Relaxed point defects in RuB4 (Pmmn)

Each is one defect in a periodic cell, named by the atoms that it adds and removes. Nearby atoms may have rearranged, and its site needn't be the most stable one. Unless it was free, the lattice is the bulk crystal's, which may come from another functional.

One Ru vacancy (B80Ru19), relaxed in r2SCAN:
99
Lattice="8.6158 0 3.9873 5.7439 -7.0487 -3.9873 11.4877 0 -7.9746" pbc="T T T"
B 15.151 -6.284 -9.91
B 15.151 -4.289 -9.91
B 17.954 -6.211 -9.846
B 13.651 -6.753 -8.721
B 16.526 -6.735 -8.681
B 19.391 -6.719 -8.681
B 22.325 -6.714 -8.712
B 13.651 -3.82 -8.721
B 16.526 -3.838 -8.681
Ru 12.208 -5.287 -7.98
Ru 15.072 -5.287 -7.964
Ru 13.617 -1.729 -7.961
Ru 17.952 -5.287 -7.898
Ru 20.834 -5.287 -7.949
B 12.192 -3.186 -7.213
B 15.07 -3.182 -7.236
B 17.964 -3.181 -7.195
B 12.201 -0.188 -7.233
B 13.642 -2.804 -6.054
B 13.637 -0.619 -6.051
B 10.784 -2.823 -6.048
B 16.526 -2.791 -6.039
B 19.396 -2.748 -6.011
B 16.498 -0.68 -6.045
B 10.767 -0.633 -6.045
B 15.068 -6.362 -5.932
B 17.949 -6.38 -5.887
B 20.845 -6.356 -5.903
B 9.345 -6.286 -5.935
B 12.194 -6.349 -5.921
B 9.345 -4.287 -5.935
B 12.194 -4.224 -5.921
B 15.068 -4.211 -5.932
B 17.949 -4.193 -5.887
B 20.845 -4.217 -5.903
B 10.692 -6.725 -4.751
B 13.622 -6.745 -4.75
B 10.692 -3.848 -4.751
B 13.622 -3.828 -4.75
B 19.397 -6.756 -4.734
B 16.505 -6.749 -4.742
B 16.505 -3.824 -4.742
B 19.397 -3.817 -4.734
B 7.465 -6.57 -4.61
B 7.465 -4.003 -4.61
Ru 9.265 -5.287 -4.035
Ru 12.191 -5.287 -4.014
Ru 15.072 -5.287 -4.045
Ru 17.955 -5.287 -4
Ru 7.873 -1.795 -3.973
Ru 10.78 -1.777 -3.973
Ru 13.641 -1.75 -4.002
Ru 16.509 -1.738 -3.997
Ru 19.399 -1.731 -3.962
B 15.08 -3.2 -3.31
B 6.457 -3.336 -3.245
B 9.362 -3.24 -3.223
B 12.288 -3.226 -3.178
B 17.887 -3.198 -3.172
B 6.448 -0.339 -3.225
B 9.327 -0.343 -3.249
B 12.22 -0.343 -3.208
B 15.065 -0.331 -3.227
B 17.91 -0.3 -3.213
B 5.024 -2.891 -2.058
B 7.893 -2.906 -2.064
B 10.754 -2.844 -2.058
B 5.04 -0.702 -2.061
B 7.898 -0.72 -2.067
B 10.783 -0.733 -2.052
B 15.07 -6.385 -2.03
B 15.07 -4.188 -2.03
B 13.671 -2.934 -2.008
B 16.475 -2.942 -2.017
B 13.652 -0.777 -2.024
B 16.495 -0.756 -2.037
B 9.28 -6.275 -1.938
B 12.162 -6.271 -1.944
B 6.466 -4.362 -1.872
B 9.28 -4.298 -1.938
B 12.162 -4.302 -1.944
B 7.903 -3.854 -0.706
B 10.838 -3.859 -0.737
B 14.073 -6.57 -0.615
B 14.073 -4.003 -0.615
Ru 12.273 -5.287 -0.033
Ru 7.897 -1.774 -0.014
Ru 10.765 -1.786 -0.01
Ru 13.655 -1.793 0.025
Ru 5.036 -1.747 0.014
B 9.336 -0.324 0.677
B 9.321 -3.193 0.761
B 12.166 -3.225 0.774
B 3.618 -0.284 0.764
B 6.545 -0.298 0.81
B 12.143 -0.326 0.816
B 10.751 -2.769 1.95
B 7.927 -0.59 1.979
B 10.731 -0.582 1.971
